Relaxed structures from a DFT study of these cases:
- tetrakis(dimethylamido)molybdenum adsorbed on a full inhibitor layer of butanethiol (bound by BuSH → C4H9* + S* + ½ H2; 2.7 per nm²) on bare W(110)
- the reaction [S]* + Mo(NMe2)4 → NMe2* + [S]Mo(NMe2)3* (Mo(NMe2)4 = tetrakis(dimethylamido)molybdenum) at a full inhibitor layer of butanethiol (bound by BuSH → C4H9* + S* + ½ H2; 2.7 per nm²) on bare W(110)
- the reaction Mo(NMe2)4 → C8H23MoN4* + H* (by C-H scission; Mo(NMe2)4 = tetrakis(dimethylamido)molybdenum) at a full inhibitor layer of butanethiol (bound by BuSH → C4H9* + S* + ½ H2; 2.7 per nm²) on bare W(110)
- the reaction Mo(NMe2)4 → Mo(NMe2)3* + NMe2* (Mo(NMe2)4 = tetrakis(dimethylamido)molybdenum) at a full inhibitor layer of butanethiol (bound by BuSH → C4H9* + S* + ½ H2; 2.7 per nm²) on bare W(110)
- tetrakis(dimethylamido)molybdenum adsorbed on a full inhibitor layer of butanethiol (bound by BuSH → C4H9* + S* + ½ H2; 2.7 per nm²), less one molecule per cell, on bare W(110)
- the reaction Mo(NMe2)4 → C8H23MoN4* + H* (by C-H scission; Mo(NMe2)4 = tetrakis(dimethylamido)molybdenum) at a full inhibitor layer of butanethiol (bound by BuSH → C4H9* + S* + ½ H2; 2.7 per nm²), less one molecule per cell, on bare W(110)
- the reaction [S]* + Mo(NMe2)4 → NMe2* + [S]Mo(NMe2)3* (Mo(NMe2)4 = tetrakis(dimethylamido)molybdenum) at a full inhibitor layer of butanethiol (bound by BuSH → C4H9* + S* + ½ H2; 2.7 per nm²), less one molecule per cell, on bare W(110)
- the reaction Mo(NMe2)4 → Mo(NMe2)3* + NMe2* (Mo(NMe2)4 = tetrakis(dimethylamido)molybdenum) at a full inhibitor layer of butanethiol (bound by BuSH → C4H9* + S* + ½ H2; 2.7 per nm²), less one molecule per cell, on bare W(110)

They can include metastable forms and reference structures, such as a clean host or a free molecule. Learned potentials proposed many of the starting structures, and made any amorphous part.

A slab (C24H60MoN4S4W84), relaxed in r2SCAN+rVV10 with the first 42 atoms held:
177
Lattice="12.9382 0 0 -5.9863 11.47 0 0 0 30" pbc="T T F"
W 3.862 0.273 6
W 11.586 0.819 6
W 6.373 1.365 6
W 1.159 1.912 6
W 8.883 2.458 6
W 3.669 3.004 6
W -1.545 3.55 6
W 6.179 4.096 6
W 0.965 4.643 6
W 8.69 5.189 6
W 3.476 5.735 6
W -1.738 6.281 6
W 5.986 6.827 6
W 0.772 7.374 6
W 8.497 7.92 6
W 3.283 8.466 6
W -1.931 9.012 6
W 5.793 9.558 6
W 0.579 10.104 6
W -4.635 10.651 6
W 3.09 11.197 6
W 0 0 8.235
W 7.724 0.546 8.235
W 2.51 1.092 8.235
W 10.235 1.639 8.235
W 5.021 2.185 8.235
W -0.193 2.731 8.235
W 7.531 3.277 8.235
W 2.317 3.823 8.235
W 10.042 4.37 8.235
W 4.828 4.916 8.235
W -0.386 5.462 8.235
W 7.338 6.008 8.235
W 2.124 6.554 8.235
W -3.09 7.101 8.235
W 4.635 7.647 8.235
W -0.579 8.193 8.235
W 7.145 8.739 8.235
W 1.931 9.285 8.235
W -3.283 9.832 8.235
W 4.441 10.378 8.235
W -0.772 10.924 8.235
W -1.538 3.537 10.41
W 0.575 10.113 10.448
W 3.872 0.266 10.47
W 11.588 0.819 10.473
W 6.369 1.363 10.468
W 1.162 1.905 10.475
W 8.883 2.451 10.477
W 3.67 2.985 10.493
W 6.186 4.109 10.491
W 0.977 4.635 10.46
W 8.703 5.195 10.463
W 3.472 5.751 10.495
W -1.742 6.284 10.49
W 5.968 6.835 10.465
W 0.769 7.369 10.481
W 8.483 7.918 10.483
W 3.268 8.472 10.461
W -1.944 9.005 10.492
W 5.784 9.558 10.478
W -4.628 10.659 10.496
W 3.09 11.202 10.474
W -0.202 2.741 12.615
W 7.546 3.237 12.631
W 2.34 3.866 12.648
W 10.053 4.319 12.592
W 4.778 4.879 12.645
W -0.43 5.449 12.634
W 7.142 8.751 12.641
W 1.916 9.244 12.609
W 4.458 10.407 12.642
W -0.776 10.927 12.624
W 7.786 0.513 12.651
W 2.58 1.082 12.688
W 10.27 1.627 12.698
W 5.079 2.206 12.719
W 7.335 6.058 12.692
W 2.095 6.556 12.707
W -3.114 7.101 12.714
W 4.628 7.703 12.725
W -0.59 8.262 12.655
W -3.336 9.793 12.736
W -5.947 11.446 12.676
C 9.478 0.38 14.415
C 4.377 0.913 14.409
S 1.381 2.433 14.397
S 8.519 4.686 14.385
S 5.648 6.247 14.431
S -1.384 6.815 14.418
C 2.706 7.911 14.436
C -5.07 9.944 14.444
H 10.513 2.375 14.537
H 5.486 2.869 14.586
H 1.664 5.907 14.559
H 2.227 8.921 14.649
H 8.378 0.235 14.665
H 3.312 0.744 14.694
H -2.798 9.885 14.692
H -5.656 10.872 14.721
H 3.968 10.883 14.749
H -1.101 11.42 14.716
H 3.735 8.045 14.828
H 7.212 9.121 14.827
C 10.017 1.561 15.204
C 4.905 2.082 15.222
C 1.97 6.831 15.207
C -3.787 9.942 15.278
H 0.989 7.205 15.512
H 9.178 2.137 15.61
H 4.064 2.667 15.606
H 11.9 0.743 15.816
H -3.764 7.851 15.766
H -3.693 10.907 15.789
H 6.722 1.174 15.879
H -0.979 3.269 16.046
H 3.668 5.807 16.025
C 11.073 1.305 16.266
C 5.883 1.719 16.327
H 5.386 8.359 16.305
C -3.686 8.807 16.291
H 6.89 3.635 16.421
H 1.759 4.262 16.362
C 2.713 6.205 16.379
H -1.525 8.86 16.428
H 1.163 9.57 16.483
C -1.354 2.62 16.843
H 4.814 9.937 16.881
H 5.376 1.022 17.005
C 1.909 5.099 17.048
H -4.546 8.87 16.965
H 10.642 0.675 17.054
C 6.377 2.939 17.089
H 2.943 7.007 17.09
C -2.394 8.881 17.09
C 5.403 9.057 17.152
H 2.063 10.904 17.242
H 6.441 9.391 17.289
H 10.784 3.16 17.358
H 0.921 5.448 17.358
C 1.325 10.118 17.424
H -0.535 2.464 17.548
H 5.542 3.475 17.55
H 5.231 6.471 17.673
H -2.349 9.801 17.681
H 0.372 10.598 17.681
H 0.607 7.623 17.777
H -2.306 8.034 17.774
H 7.074 2.656 17.882
H 2.425 4.719 17.933
N 4.88 8.444 18.365
N 1.767 9.247 18.499
C 5.376 7.094 18.564
C 0.833 8.152 18.711
H 6.455 7.105 18.778
H 9.397 1.711 18.948
H 11.774 0.939 19.131
H -0.12 8.531 19.106
Mo 3.505 9.388 19.337
H 8.116 0.587 19.441
H 4.865 6.627 19.408
H 1.241 7.436 19.427
N 4.061 11.24 19.452
C 9.145 0.892 19.637
H 6.092 10.733 19.615
C 11.423 0.122 19.773
H 9.198 1.296 20.659
H 11.527 0.453 20.816
N 3.288 8.7 21.132
H 5.285 8.092 21.329
H 1.3 9.344 21.315
C 4.396 8.23 21.946
C 2.107 8.963 21.941
H 4.153 7.265 22.413
H 1.758 8.042 22.427
H 2.311 9.696 22.734
H 4.638 8.934 22.754

A slab (C24H60MoN4S4W84), relaxed in r2SCAN+rVV10 with the first 42 atoms held:
177
Lattice="12.9382 0 0 -5.9863 11.47 0 0 0 30" pbc="T T F"
W 3.862 0.273 6
W 11.586 0.819 6
W 6.373 1.365 6
W 1.159 1.912 6
W 8.883 2.458 6
W 3.669 3.004 6
W -1.545 3.55 6
W 6.179 4.096 6
W 0.965 4.643 6
W 8.69 5.189 6
W 3.476 5.735 6
W -1.738 6.281 6
W 5.986 6.827 6
W 0.772 7.374 6
W 8.497 7.92 6
W 3.283 8.466 6
W -1.931 9.012 6
W 5.793 9.558 6
W 0.579 10.104 6
W -4.635 10.651 6
W 3.09 11.197 6
W 0 0 8.235
W 7.724 0.546 8.235
W 2.51 1.092 8.235
W 10.235 1.639 8.235
W 5.021 2.185 8.235
W -0.193 2.731 8.235
W 7.531 3.277 8.235
W 2.317 3.823 8.235
W 10.042 4.37 8.235
W 4.828 4.916 8.235
W -0.386 5.462 8.235
W 7.338 6.008 8.235
W 2.124 6.554 8.235
W -3.09 7.101 8.235
W 4.635 7.647 8.235
W -0.579 8.193 8.235
W 7.145 8.739 8.235
W 1.931 9.285 8.235
W -3.283 9.832 8.235
W 4.441 10.378 8.235
W -0.772 10.924 8.235
W -1.537 3.538 10.412
W 0.575 10.113 10.447
W 3.871 0.266 10.47
W 11.588 0.82 10.473
W 6.368 1.363 10.468
W 1.163 1.906 10.476
W 8.883 2.451 10.477
W 3.67 2.986 10.494
W 6.185 4.109 10.492
W 0.977 4.635 10.461
W 8.703 5.195 10.464
W 3.473 5.751 10.496
W -1.742 6.284 10.49
W 5.968 6.834 10.466
W 0.769 7.369 10.481
W 8.483 7.917 10.481
W 3.268 8.472 10.46
W -1.943 9.005 10.491
W 5.784 9.557 10.475
W -4.628 10.659 10.494
W 3.09 11.202 10.472
W 7.787 0.514 12.648
W -0.198 2.74 12.618
W 7.547 3.235 12.632
W 10.052 4.319 12.598
W 4.78 4.879 12.65
W -0.43 5.448 12.634
W 7.14 8.747 12.636
W 1.916 9.244 12.607
W 4.458 10.404 12.638
W -0.776 10.927 12.623
W 2.579 1.086 12.691
W 10.275 1.628 12.694
W 5.081 2.204 12.719
W 2.343 3.869 12.651
W 7.334 6.055 12.696
W 2.093 6.557 12.707
W -3.116 7.103 12.712
W 4.627 7.702 12.725
W -0.59 8.262 12.654
W -3.336 9.792 12.732
W -5.948 11.445 12.673
C 9.481 0.366 14.392
C 4.376 0.902 14.398
S 1.385 2.444 14.405
S 8.509 4.672 14.389
S 5.645 6.254 14.438
S -1.394 6.814 14.416
C 2.707 7.91 14.433
C -5.056 9.946 14.425
H 8.38 0.226 14.647
H 10.544 2.338 14.576
H 5.509 2.836 14.61
H 1.634 5.925 14.559
H 2.244 8.927 14.642
H 3.309 0.742 14.688
H -2.79 9.867 14.691
H -5.648 10.87 14.707
H 3.96 10.858 14.717
H -1.118 11.396 14.696
H 3.74 8.029 14.82
H 7.23 9.115 14.801
C 10.035 1.518 15.216
C 4.928 2.044 15.233
C 1.951 6.845 15.206
C -3.781 9.947 15.27
H 0.974 7.24 15.5
H 9.204 2.088 15.646
H 4.101 2.628 15.648
H 11.927 0.695 15.766
H 6.727 1.063 15.819
H -3.779 7.864 15.8
H -3.685 10.918 15.766
H 3.6 5.762 16.068
C 11.079 1.179 16.265
C 5.915 1.614 16.308
H -0.959 3.148 16.3
C -3.706 8.831 16.306
H 5.613 9.639 16.252
H 1.54 4.347 16.366
C 2.655 6.204 16.395
H 6.983 3.492 16.457
H -1.547 8.863 16.481
H 1.279 9.501 16.554
H 4.396 8.505 16.851
H 2.669 10.537 16.941
H 10.661 0.445 16.965
H 5.402 0.902 16.966
C 11.552 2.425 17.001
H -4.58 8.918 16.959
C 6.465 2.784 17.108
C 1.777 5.154 17.063
H 2.895 7.004 17.105
C -2.427 8.916 17.127
C 5.341 8.99 17.097
H 6.111 8.21 17.177
H 0.832 5.586 17.403
C 1.764 10.082 17.352
H 10.72 2.914 17.516
H 5.661 3.325 17.614
H 1.066 10.883 17.632
H -0.62 2.187 17.743
H -2.381 9.857 17.686
H -2.362 8.095 17.843
H 7.173 2.444 17.868
H 2.276 4.71 17.927
H 6.833 11.035 17.919
H 0.491 7.893 18.234
N 5.2 9.764 18.32
N 2.092 9.236 18.489
C 6.453 10.382 18.718
H 7.231 9.632 18.925
C 0.908 8.563 18.998
H 10.168 0.931 19.202
H 3.186 6.58 19.292
H 0.116 9.276 19.27
Mo 3.707 9.5 19.52
H 6.308 10.988 19.614
H 4.764 6.076 19.928
H 1.16 7.967 19.877
H 8.709 1.471 20.06
C 9.666 0.941 20.171
C 3.823 6.585 20.177
N 4.045 7.949 20.628
N 3.495 11.053 20.657
H 10.285 1.524 20.867
H 3.325 5.994 20.958
H 5.883 7.507 21.599
C 4.916 7.992 21.792
H 7.787 0.052 21.85
C 2.78 11.028 21.923
H 5.1 9.026 22.087
H 2.624 9.998 22.246
H 4.453 7.472 22.642
H 9.339 0.079 22.703

A slab (C16H36S4W84), relaxed in r2SCAN+rVV10 with the first 42 atoms held:
140
Lattice="12.9382 0 0 -5.9863 11.47 0 0 0 25" pbc="T T F"
W 3.862 0.273 6
W 11.586 0.819 6
W 6.373 1.365 6
W 1.159 1.912 6
W 8.883 2.458 6
W 3.669 3.004 6
W -1.545 3.55 6
W 6.179 4.096 6
W 0.965 4.643 6
W 8.69 5.189 6
W 3.476 5.735 6
W -1.738 6.281 6
W 5.986 6.827 6
W 0.772 7.374 6
W 8.497 7.92 6
W 3.283 8.466 6
W -1.931 9.012 6
W 5.793 9.558 6
W 0.579 10.104 6
W -4.635 10.651 6
W 3.09 11.197 6
W 0 0 8.235
W 7.724 0.546 8.235
W 2.51 1.092 8.235
W 10.235 1.639 8.235
W 5.021 2.185 8.235
W -0.193 2.731 8.235
W 7.531 3.277 8.235
W 2.317 3.823 8.235
W 10.042 4.37 8.235
W 4.828 4.916 8.235
W -0.386 5.462 8.235
W 7.338 6.008 8.235
W 2.124 6.554 8.235
W -3.09 7.101 8.235
W 4.635 7.647 8.235
W -0.579 8.193 8.235
W 7.145 8.739 8.235
W 1.931 9.285 8.235
W -3.283 9.832 8.235
W 4.441 10.378 8.235
W -0.772 10.924 8.235
W -1.536 3.538 10.411
W 0.575 10.113 10.445
W 3.87 0.266 10.471
W 11.588 0.821 10.471
W 6.368 1.364 10.468
W 1.163 1.906 10.477
W 8.883 2.451 10.477
W 3.671 2.985 10.495
W 6.186 4.108 10.492
W 0.978 4.636 10.463
W 8.703 5.195 10.463
W 3.473 5.752 10.497
W -1.742 6.284 10.492
W 5.968 6.833 10.464
W 0.77 7.369 10.482
W 8.483 7.916 10.482
W 3.268 8.471 10.46
W -1.945 9.003 10.492
W 5.784 9.557 10.474
W -4.627 10.658 10.496
W 3.089 11.202 10.471
W 7.789 0.516 12.646
W -0.196 2.74 12.619
W 7.549 3.239 12.635
W 10.056 4.314 12.594
W -0.428 5.449 12.638
W 7.136 8.752 12.637
W 1.915 9.244 12.605
W 4.457 10.405 12.633
W -0.778 10.924 12.621
W 2.579 1.085 12.694
W 10.279 1.625 12.696
W 5.083 2.203 12.723
W 2.344 3.871 12.651
W 4.781 4.878 12.65
W 7.331 6.058 12.691
W 2.094 6.559 12.711
W -3.119 7.097 12.718
W 4.626 7.703 12.727
W -0.59 8.263 12.654
W -3.339 9.789 12.733
W -5.948 11.447 12.671
C 9.481 0.356 14.389
C 4.38 0.888 14.397
S 1.389 2.453 14.407
S 8.527 4.693 14.384
S 5.647 6.252 14.433
S -1.389 6.824 14.416
C 2.722 7.924 14.432
C -5.088 9.953 14.43
H 10.59 2.299 14.59
H 5.513 2.822 14.61
H 1.639 5.943 14.575
H 2.246 8.935 14.644
H 8.383 0.218 14.65
H 3.313 0.731 14.688
H -2.829 9.83 14.715
H 3.96 10.845 14.707
H -5.664 10.889 14.703
H -1.118 11.378 14.69
H 3.754 8.056 14.822
H 7.177 9.142 14.811
C 10.045 1.496 15.222
C 4.94 2.023 15.236
C 1.98 6.857 15.218
C -3.82 9.935 15.286
H 1.015 7.257 15.539
H 9.222 2.084 15.641
H 4.117 2.605 15.661
H 11.89 0.589 15.808
H 6.756 1.058 15.803
H -3.875 7.852 15.807
H -3.708 10.903 15.782
H 3.603 5.687 16.004
C 11.063 1.122 16.288
C 5.942 1.598 16.3
H -0.907 3.057 16.314
C -3.788 8.815 16.321
H 6.984 3.492 16.43
C 2.719 6.206 16.38
H 1.482 4.431 16.482
H -1.633 8.791 16.534
H 10.595 0.421 16.989
H 5.447 0.881 16.965
C 11.581 2.353 17.019
H 3.076 7 17.046
H 8.264 8.918 16.957
C 6.483 2.78 17.09
C 1.817 5.24 17.136
C -2.523 8.864 17.165
H 10.77 2.871 17.536
H 0.927 5.748 17.519
H 5.676 3.312 17.6
H -2.465 9.799 17.729
H -0.598 2.089 17.757
H 7.201 2.455 17.845
H -2.493 8.038 17.877
H 2.34 4.791 17.982

A slab (C16H36S4W84), relaxed in r2SCAN+rVV10 with the first 42 atoms held:
140
Lattice="12.9382 0 0 -5.9863 11.47 0 0 0 25" pbc="T T F"
W 3.862 0.273 6
W 11.586 0.819 6
W 6.373 1.365 6
W 1.159 1.912 6
W 8.883 2.458 6
W 3.669 3.004 6
W -1.545 3.55 6
W 6.179 4.096 6
W 0.965 4.643 6
W 8.69 5.189 6
W 3.476 5.735 6
W -1.738 6.281 6
W 5.986 6.827 6
W 0.772 7.374 6
W 8.497 7.92 6
W 3.283 8.466 6
W -1.931 9.012 6
W 5.793 9.558 6
W 0.579 10.104 6
W -4.635 10.651 6
W 3.09 11.197 6
W 0 0 8.235
W 7.724 0.546 8.235
W 2.51 1.092 8.235
W 10.235 1.639 8.235
W 5.021 2.185 8.235
W -0.193 2.731 8.235
W 7.531 3.277 8.235
W 2.317 3.823 8.235
W 10.042 4.37 8.235
W 4.828 4.916 8.235
W -0.386 5.462 8.235
W 7.338 6.008 8.235
W 2.124 6.554 8.235
W -3.09 7.101 8.235
W 4.635 7.647 8.235
W -0.579 8.193 8.235
W 7.145 8.739 8.235
W 1.931 9.285 8.235
W -3.283 9.832 8.235
W 4.441 10.378 8.235
W -0.772 10.924 8.235
W 3.885 0.267 10.442
W 6.379 1.37 10.449
W -1.537 3.544 10.423
W 3.259 8.477 10.442
W 11.591 0.816 10.482
W 1.167 1.906 10.478
W 8.887 2.457 10.477
W 3.678 3.01 10.501
W 6.182 4.113 10.494
W 0.979 4.626 10.46
W 8.702 5.183 10.457
W 3.469 5.736 10.508
W -1.738 6.275 10.484
W 5.974 6.848 10.47
W 0.767 7.362 10.48
W 8.473 7.908 10.471
W -1.949 8.994 10.474
W 5.791 9.555 10.505
W 0.569 10.116 10.45
W -4.645 10.642 10.504
W 3.089 11.203 10.473
W 7.737 0.524 12.648
W 2.582 1.022 12.616
W -0.236 2.767 12.607
W 7.523 3.256 12.649
W 10.058 4.333 12.622
W 1.898 9.227 12.618
W -3.266 9.819 12.633
W 4.418 10.442 12.625
W -0.767 10.939 12.595
W 10.239 1.629 12.704
W 5.027 2.219 12.677
W 2.347 3.822 12.733
W 4.823 4.894 12.703
W -0.388 5.431 12.664
W 7.361 6.018 12.68
W 2.119 6.545 12.666
W -3.105 7.123 12.676
W 4.557 7.698 12.703
W -0.583 8.238 12.653
W -5.929 11.444 12.735
W 7.12 8.776 12.775
S 1.219 1.998 14.342
C 9.411 0.367 14.401
S 8.473 4.638 14.407
S -1.419 6.798 14.409
S 6.135 7.095 14.426
C 2.702 7.868 14.432
C 4.225 3.674 14.479
H 10.562 2.283 14.612
H 4.504 2.554 14.595
H 2.255 8.913 14.606
H 8.314 0.236 14.666
H 3.121 3.602 14.722
H 3.772 8.076 14.7
H -3.305 9.991 14.729
C 7.405 9.968 14.694
H 3.887 10.856 14.717
H -5.715 11.081 14.771
C 9.981 1.502 15.237
H 6.597 9.594 15.334
H 2.321 5.956 15.416
C -4.192 9.726 15.379
H 9.16 2.108 15.63
C 2.128 7.024 15.589
H 1.042 7.136 15.6
H -4.079 8.659 15.597
H 5.904 4.372 15.652
C 4.818 4.29 15.761
H 11.763 0.512 15.89
H 4.437 5.308 15.882
C 10.96 1.109 16.332
H -0.878 2.973 16.328
H 1.901 0.14 16.41
H -1.788 10.615 16.467
C -3.941 10.549 16.642
H 4.859 2.448 16.868
H 3.795 7.304 16.928
C 2.705 7.421 16.947
H 10.438 0.459 17.044
C 11.535 2.328 17.037
C 4.492 3.471 17.008
H 3.403 3.394 17.116
H 2.511 8.488 17.116
C -2.544 10.322 17.202
H -2.382 9.268 17.438
H -4.706 10.28 17.381
H 10.745 2.921 17.504
H -0.694 2.037 17.814
H 2.293 5.53 17.918
C 2.105 6.595 18.076
H 1.023 6.733 18.126
H -2.375 10.903 18.11
H 6.194 4.13 18.173
C 5.106 4.078 18.262
H 4.74 5.095 18.425
H 2.526 6.869 19.044
H 4.868 3.491 19.15

A slab (C24H60MoN4S4W84), relaxed in r2SCAN+rVV10 with the first 42 atoms held:
177
Lattice="12.9382 0 0 -5.9863 11.47 0 0 0 30" pbc="T T F"
W 3.862 0.273 6
W 11.586 0.819 6
W 6.373 1.365 6
W 1.159 1.912 6
W 8.883 2.458 6
W 3.669 3.004 6
W -1.545 3.55 6
W 6.179 4.096 6
W 0.965 4.643 6
W 8.69 5.189 6
W 3.476 5.735 6
W -1.738 6.281 6
W 5.986 6.827 6
W 0.772 7.374 6
W 8.497 7.92 6
W 3.283 8.466 6
W -1.931 9.012 6
W 5.793 9.558 6
W 0.579 10.104 6
W -4.635 10.651 6
W 3.09 11.197 6
W 0 0 8.235
W 7.724 0.546 8.235
W 2.51 1.092 8.235
W 10.235 1.639 8.235
W 5.021 2.185 8.235
W -0.193 2.731 8.235
W 7.531 3.277 8.235
W 2.317 3.823 8.235
W 10.042 4.37 8.235
W 4.828 4.916 8.235
W -0.386 5.462 8.235
W 7.338 6.008 8.235
W 2.124 6.554 8.235
W -3.09 7.101 8.235
W 4.635 7.647 8.235
W -0.579 8.193 8.235
W 7.145 8.739 8.235
W 1.931 9.285 8.235
W -3.283 9.832 8.235
W 4.441 10.378 8.235
W -0.772 10.924 8.235
W -1.546 3.548 10.425
W 3.262 8.461 10.438
W 3.083 11.196 10.446
W 3.873 0.271 10.464
W 11.591 0.829 10.48
W 6.36 1.363 10.452
W 1.159 1.907 10.486
W 8.891 2.464 10.476
W 3.669 2.993 10.483
W 6.185 4.121 10.482
W 0.98 4.634 10.463
W 8.71 5.178 10.47
W 3.485 5.742 10.484
W -1.729 6.278 10.479
W 5.995 6.85 10.482
W 0.77 7.358 10.468
W 8.478 7.904 10.467
W -1.925 9.007 10.494
W 5.8 9.553 10.491
W 0.555 10.094 10.48
W -4.64 10.653 10.499
W 7.754 0.508 12.619
W 5.049 2.202 12.64
W -0.258 2.74 12.638
W 7.495 3.221 12.644
W 2.344 3.853 12.633
W 4.814 4.873 12.622
W -0.432 5.482 12.61
W -3.101 7.108 12.629
W 1.934 9.207 12.579
W -3.298 9.806 12.586
W 4.378 10.419 12.569
W 2.579 1.037 12.724
W 10.246 1.634 12.671
W 10.043 4.316 12.699
W 7.385 6.024 12.726
W 2.126 6.53 12.712
W 4.584 7.688 12.678
W -0.724 10.922 12.742
W -5.961 11.445 12.704
W -0.63 8.239 12.786
W 7.095 8.807 12.811
C 9.456 0.38 14.37
S 1.359 2.416 14.364
S 8.395 4.515 14.45
C 2.802 7.816 14.429
H 8.308 0.203 14.479
C 4.357 1.219 14.516
S -1.52 6.593 14.522
S 6.155 7.116 14.454
N -0.892 9.654 14.504
H 3.828 10.754 14.484
H 3.302 0.815 14.645
H 1.876 5.76 14.556
H -3.042 9.327 14.591
H 2.315 8.792 14.673
C 6.723 10.203 14.706
H 6.535 11.327 14.703
H 4.942 0.341 14.834
H 3.846 7.981 14.768
H 5.727 9.839 14.981
C 2.189 6.672 15.214
C -2.159 9.614 15.207
H 1.078 9.977 15.183
H 4.374 3.278 15.251
H 6.693 2.185 15.511
C 4.551 2.267 15.644
H 1.223 6.956 15.642
C 0.095 9.75 15.582
H 4.037 5.722 15.716
H -2.356 10.553 15.734
C 9.738 0.924 15.783
H -1.185 3.02 15.815
H -4.388 10.536 15.792
H 10.817 1.026 15.931
H 9.302 1.926 15.854
H -0.057 4.355 15.888
H 7.898 8.909 15.943
C 7.626 9.968 15.915
H -2.167 8.81 15.955
H 0.105 8.811 16.147
C 3.138 6.061 16.242
C 5.929 2.214 16.296
H 2.281 4.079 16.348
H -0.171 10.558 16.281
H 3.781 2.111 16.413
C -0.714 3.735 16.502
H 6.121 4.342 16.635
H 0.034 1.034 16.704
H 3.581 10.463 16.705
H 2.084 11.374 16.665
C 3.159 11.467 16.849
H 6.028 1.283 16.867
Mo -1.647 6.433 16.912
H 3.467 6.855 16.922
C 2.524 4.908 17.017
H 8.421 5.775 16.98
N -1.715 4.553 17.147
H 5.875 10.246 17.148
H -0.101 3.191 17.229
C 6.179 3.41 17.205
H 7.659 7.347 17.197
C 6.956 10.403 17.23
H 1.339 7.817 17.363
C 0.301 0.392 17.546
H 9.688 3.17 17.483
H 1.602 5.209 17.521
C 8.414 6.667 17.608
N -3.207 7.282 17.633
H 1.371 0.538 17.726
H 7.174 3.365 17.657
H -3.658 9.35 17.744
H 3.218 4.534 17.772
H 5.444 3.458 18.013
C 10.353 3.831 18.047
H 7.285 9.774 18.062
C 9.366 0.441 18.288
N -0.394 7.06 18.294
C -3.177 8.561 18.327
H -0.238 0.748 18.428
C 0.933 7.634 18.353
H 10.424 0.618 18.491
H 8.825 1.365 18.504
H -2.145 8.857 18.514
H 9.737 4.521 18.623
H 8.097 6.388 18.624
H 10.934 3.21 18.742
H 1.636 6.988 18.897
H 0.901 8.597 18.886
H 3.027 11.152 18.99
H -3.706 8.482 19.286
H -1.846 6.352 19.666
C -0.822 6.726 19.651
H -0.171 5.957 20.089
H -0.776 7.609 20.304
